Relaxed point defects in BW3Si5 (Cmcm)

Each is one defect in a periodic cell, named by the atoms that it adds and removes. Nearby atoms may have rearranged, and its site needn't be the most stable one. Unless it was free, the lattice is the bulk crystal's, which may come from another functional.

One interstitial H atom (B8HSi40W24), relaxed in r2SCAN with the lattice free:
73
Lattice="0 0 6.4029 6.3918 0.0034 -3.2014 -14.3697 22.2071 16.0072" pbc="T T T"
W 4.802 1.341 -0.806
B 0.002 0.429 0.795
B 3.198 0.431 0.795
Si 3.2 2.653 0.795
W 1.606 1.339 2.396
W 4.802 1.34 2.396
Si -1.59 3.937 2.396
Si 1.606 3.939 2.396
Si 1.606 6.529 2.396
B 0.002 0.429 3.996
B 3.198 0.431 3.996
Si 0.004 2.651 3.996
Si 3.2 2.653 3.997
W -3.187 5.23 3.996
W 0.008 5.232 3.996
Si 0.009 7.846 3.996
W 1.606 1.339 5.597
Si -1.59 3.938 5.597
Si 1.606 3.939 5.597
Si -1.589 6.528 5.597
Si 1.607 6.528 5.597
W -1.589 9.149 5.597
Si -1.454 11.728 5.597
Si 0.004 2.651 7.198
W -3.187 5.23 7.198
W 0.008 5.232 7.198
Si -3.187 7.846 7.197
Si 0.009 7.846 7.198
Si -3.188 10.418 7.217
W -3.188 13.064 7.208
Si -1.59 6.526 8.799
W -4.785 9.14 8.799
W -1.59 9.142 8.799
Si -4.781 11.758 8.799
Si -1.593 11.76 8.799
Si -4.791 14.357 8.799
Si -3.187 7.846 10.4
Si -6.383 10.408 10.399
Si -3.188 10.418 10.38
W -6.383 13.058 10.399
W -3.188 13.064 10.389
Si -6.383 15.681 10.399
W -4.785 9.147 12
Si -4.921 11.725 12
H -3.188 12.157 12
Si -7.976 14.355 12
Si -4.791 14.37 12
W -7.979 16.973 12
W -4.784 16.973 12
Si -7.977 19.556 12
Si -6.383 10.408 13.601
W -6.383 13.058 13.601
Si -9.579 15.68 13.598
Si -6.383 15.681 13.601
Si -9.579 18.268 13.6
Si -6.383 18.271 13.601
W -9.579 20.865 13.601
Si -7.976 14.368 15.201
W -7.982 16.972 15.201
W -4.787 16.974 15.201
Si -11.172 19.554 15.201
Si -7.977 19.556 15.201
B -11.17 21.776 15.201
B -7.975 21.778 15.201
Si -9.579 15.68 16.805
Si -9.579 18.268 16.803
Si -6.383 18.271 16.802
W -12.774 20.864 16.802
W -9.579 20.865 16.801
Si -11.172 19.554 18.403
B -11.17 21.776 18.403
B -7.975 21.778 18.403
W -12.774 20.864 20.003
